Relaxed structures from a DFT study of these cases:
- Mo in place of one Si atom in the top plane of the Co/Si-terminated CoSi(100) surface
- Mo in place of one Si atom 0.6 Å below the Co/Si-terminated CoSi(100) surface
- Mo in place of one Si atom 3.0 Å below the Co/Si-terminated CoSi(100) surface
- Mo in place of one Si atom 4.4 Å below the Co/Si-terminated CoSi(100) surface

They can include metastable forms, forms that only their symmetry keeps from distorting, and reference structures, such as a clean host or a free molecule. Many lattices were held, and may come from another functional. Learned potentials proposed many of the starting structures, and made any amorphous part.

A slab (40 Co, 1 Mo and 39 Si atoms), relaxed in rev-vdW-DF2 with the first 24 atoms held:
80
Lattice="8.833 0 0 0 8.833 0 0 0 23.3" pbc="T T F"
Co 3.776 1.568 5.5
Co 8.193 1.568 5.5
Co 3.776 5.985 5.5
Co 8.193 5.985 5.5
Si 2.903 3.722 5.555
Si 7.319 3.722 5.555
Si 2.903 8.139 5.555
Si 7.319 8.139 5.555
Si 1.514 1.514 6.374
Si 5.93 1.514 6.374
Co 0.64 3.776 6.428
Co 5.056 3.776 6.428
Si 1.514 5.93 6.374
Si 5.93 5.93 6.374
Co 0.64 8.193 6.428
Co 5.056 8.193 6.428
Co 2.848 2.848 7.708
Co 7.265 2.848 7.708
Co 2.848 7.265 7.708
Co 7.265 7.265 7.708
Si 3.722 0.695 7.763
Si 8.139 0.695 7.763
Si 3.722 5.111 7.763
Si 8.139 5.111 7.763
Co 1.576 0.631 8.632
Co 5.992 0.633 8.631
Si 0.688 2.892 8.565
Si 5.104 2.893 8.565
Co 1.575 5.047 8.633
Co 5.993 5.048 8.633
Si 0.688 7.309 8.565
Si 5.104 7.308 8.564
Co 3.777 1.554 9.924
Co 8.194 1.554 9.921
Co 3.774 5.969 9.923
Co 8.197 5.973 9.923
Si 2.902 3.709 9.975
Si 7.322 3.709 9.972
Si 2.903 8.125 9.972
Si 7.321 8.125 9.971
Si 1.511 1.506 10.788
Si 5.93 1.507 10.784
Co 0.642 3.755 10.834
Co 5.057 3.763 10.831
Si 1.516 5.922 10.784
Si 5.929 5.922 10.787
Co 0.646 8.187 10.835
Co 5.062 8.172 10.82
Co 2.84 2.829 12.122
Co 7.263 2.84 12.12
Co 2.839 7.265 12.128
Co 7.253 7.258 12.124
Si 3.73 0.663 12.183
Si 8.13 0.673 12.188
Si 3.72 5.09 12.199
Si 8.135 5.081 12.193
Co 5.984 0.651 13.01
Si 0.708 2.891 13.025
Si 5.119 2.897 12.991
Co 1.568 5.064 13.001
Co 5.98 5.065 13.014
Si 0.682 7.294 12.979
Si 5.1 7.319 12.999
Co 1.563 0.658 13.068
Co 8.181 1.545 14.329
Co 3.739 1.572 14.3
Co 3.719 5.992 14.323
Co 8.134 5.977 14.307
Si 7.292 3.729 14.537
Si 7.273 8.142 14.548
Si 2.885 3.796 14.584
Si 2.861 8.12 14.599
Co 0.646 3.779 15.11
Co 5.097 3.772 15.114
Co 0.63 8.216 15.098
Co 5.078 8.219 15.107
Si 5.923 1.579 15.167
Si 1.448 5.994 15.173
Si 5.88 6.004 15.175
Mo 1.601 1.579 15.332

A slab (40 Co, 1 Mo and 39 Si atoms), relaxed in rev-vdW-DF2 with the first 24 atoms held:
80
Lattice="8.833 0 0 0 8.833 0 0 0 23.3" pbc="T T F"
Co 3.776 1.568 5.5
Co 8.193 1.568 5.5
Co 3.776 5.985 5.5
Co 8.193 5.985 5.5
Si 2.903 3.722 5.555
Si 7.319 3.722 5.555
Si 2.903 8.139 5.555
Si 7.319 8.139 5.555
Si 1.514 1.514 6.374
Si 5.93 1.514 6.374
Co 0.64 3.776 6.428
Co 5.056 3.776 6.428
Si 1.514 5.93 6.374
Si 5.93 5.93 6.374
Co 0.64 8.193 6.428
Co 5.056 8.193 6.428
Co 2.848 2.848 7.708
Co 7.265 2.848 7.708
Co 2.848 7.265 7.708
Co 7.265 7.265 7.708
Si 3.722 0.695 7.763
Si 8.139 0.695 7.763
Si 3.722 5.111 7.763
Si 8.139 5.111 7.763
Co 1.578 0.633 8.634
Co 5.989 0.634 8.633
Si 0.69 2.891 8.565
Si 5.103 2.892 8.566
Co 1.576 5.046 8.633
Co 5.989 5.048 8.632
Si 0.688 7.312 8.563
Si 5.103 7.307 8.565
Co 3.774 1.558 9.93
Co 8.196 1.557 9.921
Co 3.775 5.965 9.93
Co 8.19 5.975 9.912
Si 2.904 3.709 9.976
Si 7.32 3.71 9.97
Si 2.903 8.126 9.973
Si 7.32 8.129 9.968
Si 1.516 1.506 10.794
Si 5.929 1.504 10.788
Co 0.643 3.754 10.832
Co 5.06 3.761 10.837
Si 1.511 5.935 10.769
Si 5.932 5.921 10.786
Co 0.644 8.183 10.829
Co 5.061 8.171 10.822
Co 7.27 2.839 12.122
Co 2.85 7.255 12.124
Co 7.259 7.264 12.117
Si 3.731 0.647 12.191
Si 8.147 0.672 12.192
Co 2.864 2.838 12.152
Si 3.732 5.087 12.221
Si 8.133 5.106 12.165
Co 1.584 0.64 13.023
Co 5.998 0.651 13.009
Si 0.705 2.884 13.014
Si 5.115 2.897 13.013
Co 1.524 5.106 12.969
Co 6.006 5.065 13.019
Si 0.695 7.321 13.006
Si 5.122 7.316 12.998
Co 3.783 1.518 14.326
Co 8.164 1.546 14.316
Co 3.754 5.978 14.337
Co 8.162 5.976 14.31
Si 7.338 3.718 14.433
Mo 2.857 3.733 14.52
Si 7.329 8.146 14.536
Si 2.895 8.142 14.599
Co 5.139 3.798 15.139
Co 0.692 8.16 15.134
Co 5.123 8.193 15.103
Si 5.938 1.56 15.192
Co 0.64 3.745 15.188
Si 1.486 5.967 15.245
Si 5.938 6.035 15.178
Si 1.487 1.517 15.255

A slab (40 Co, 1 Mo and 39 Si atoms), relaxed in rev-vdW-DF2 with the first 24 atoms held:
80
Lattice="8.833 0 0 0 8.833 0 0 0 23.3" pbc="T T F"
Co 3.776 1.568 5.5
Co 8.193 1.568 5.5
Co 3.776 5.985 5.5
Co 8.193 5.985 5.5
Si 2.903 3.722 5.555
Si 7.319 3.722 5.555
Si 2.903 8.139 5.555
Si 7.319 8.139 5.555
Si 1.514 1.514 6.374
Si 5.93 1.514 6.374
Co 0.64 3.776 6.428
Co 5.056 3.776 6.428
Si 1.514 5.93 6.374
Si 5.93 5.93 6.374
Co 0.64 8.193 6.428
Co 5.056 8.193 6.428
Co 2.848 2.848 7.708
Co 7.265 2.848 7.708
Co 2.848 7.265 7.708
Co 7.265 7.265 7.708
Si 3.722 0.695 7.763
Si 8.139 0.695 7.763
Si 3.722 5.111 7.763
Si 8.139 5.111 7.763
Si 5.104 7.289 8.541
Co 1.572 0.641 8.641
Co 5.992 0.642 8.629
Si 0.684 2.895 8.57
Si 5.1 2.894 8.566
Co 5.99 5.036 8.626
Co 1.571 5.053 8.631
Si 0.689 7.313 8.568
Co 3.747 1.566 9.932
Co 8.189 1.557 9.935
Co 3.759 5.966 9.93
Co 8.196 5.962 9.919
Si 2.88 3.728 9.984
Si 7.31 3.708 9.979
Si 2.901 8.124 9.983
Si 7.349 8.127 9.955
Co 5.136 8.107 10.738
Si 1.508 1.523 10.82
Si 5.92 1.506 10.786
Co 0.632 3.766 10.844
Co 5.032 3.763 10.844
Si 1.495 5.925 10.797
Si 5.938 5.9 10.777
Co 0.643 8.19 10.85
Co 7.224 2.867 12.14
Co 7.257 7.266 12.12
Mo 3.732 0.639 12.222
Si 8.133 0.704 12.205
Co 2.786 2.897 12.204
Si 3.694 5.095 12.22
Si 8.118 5.107 12.204
Co 2.8 7.262 12.166
Co 6.004 0.697 13.031
Si 5.07 2.921 13.037
Co 1.529 5.104 13.046
Co 5.957 5.097 13.022
Si 0.64 7.332 13.034
Si 5.122 7.314 12.987
Co 1.482 0.73 13.095
Si 0.628 2.952 13.053
Co 8.082 1.613 14.347
Co 3.68 6.031 14.325
Co 8.09 6.018 14.333
Co 3.627 1.656 14.418
Si 2.828 3.827 14.627
Si 7.263 3.777 14.553
Si 2.817 8.206 14.592
Si 7.263 8.192 14.57
Co 5.051 3.844 15.125
Co 5.022 8.274 15.054
Si 5.841 1.636 15.238
Co 0.618 3.831 15.17
Si 1.42 6.044 15.211
Si 5.835 6.07 15.179
Co 0.619 8.236 15.153
Si 1.368 1.63 15.277

A slab (40 Co, 1 Mo and 39 Si atoms), relaxed in rev-vdW-DF2 with the first 24 atoms held:
80
Lattice="8.833 0 0 0 8.833 0 0 0 23.3" pbc="T T F"
Co 3.776 1.568 5.5
Co 8.193 1.568 5.5
Co 3.776 5.985 5.5
Co 8.193 5.985 5.5
Si 2.903 3.722 5.555
Si 7.319 3.722 5.555
Si 2.903 8.139 5.555
Si 7.319 8.139 5.555
Si 1.514 1.514 6.374
Si 5.93 1.514 6.374
Co 0.64 3.776 6.428
Co 5.056 3.776 6.428
Si 1.514 5.93 6.374
Si 5.93 5.93 6.374
Co 0.64 8.193 6.428
Co 5.056 8.193 6.428
Co 2.848 2.848 7.708
Co 7.265 2.848 7.708
Co 2.848 7.265 7.708
Co 7.265 7.265 7.708
Si 3.722 0.695 7.763
Si 8.139 0.695 7.763
Si 3.722 5.111 7.763
Si 8.139 5.111 7.763
Si 5.101 7.287 8.548
Co 1.566 0.633 8.637
Co 5.964 0.615 8.61
Si 0.697 2.907 8.565
Si 5.108 2.888 8.573
Co 5.995 5.049 8.643
Co 1.572 5.063 8.641
Si 0.68 7.314 8.567
Co 3.75 1.534 9.913
Co 8.229 1.555 9.927
Co 3.78 5.969 9.928
Co 8.195 5.988 9.944
Si 2.898 3.729 9.977
Si 7.356 3.743 10.006
Si 2.884 8.115 9.975
Si 7.316 8.143 9.985
Si 1.544 1.521 10.805
Co 5.066 3.796 10.832
Si 1.528 5.946 10.807
Si 5.943 5.956 10.806
Co 0.648 8.194 10.844
Co 5.045 8.158 10.798
Mo 6.018 1.591 10.871
Co 0.669 3.784 10.854
Co 2.88 2.871 12.141
Co 2.873 7.287 12.149
Si 3.759 0.697 12.202
Si 3.75 5.128 12.221
Si 8.195 5.168 12.235
Co 7.275 7.299 12.157
Si 8.182 0.71 12.252
Co 7.386 2.985 12.302
Co 1.608 0.69 13.034
Co 1.612 5.118 13.044
Si 5.128 7.335 13.04
Si 0.724 7.357 13.036
Co 6.008 0.675 13.072
Si 0.774 2.938 13.06
Si 5.14 2.949 13.05
Co 6.018 5.117 13.053
Co 3.76 1.599 14.339
Co 3.763 6.014 14.35
Co 8.186 1.608 14.375
Co 8.181 6.037 14.366
Si 2.937 3.774 14.564
Si 7.353 3.8 14.637
Si 2.933 8.19 14.562
Si 7.349 8.195 14.616
Co 0.727 8.25 15.147
Si 1.517 1.623 15.217
Si 5.917 1.622 15.246
Co 0.733 3.834 15.161
Co 5.133 3.819 15.155
Si 5.922 6.04 15.221
Si 1.514 6.052 15.209
Co 5.129 8.239 15.162
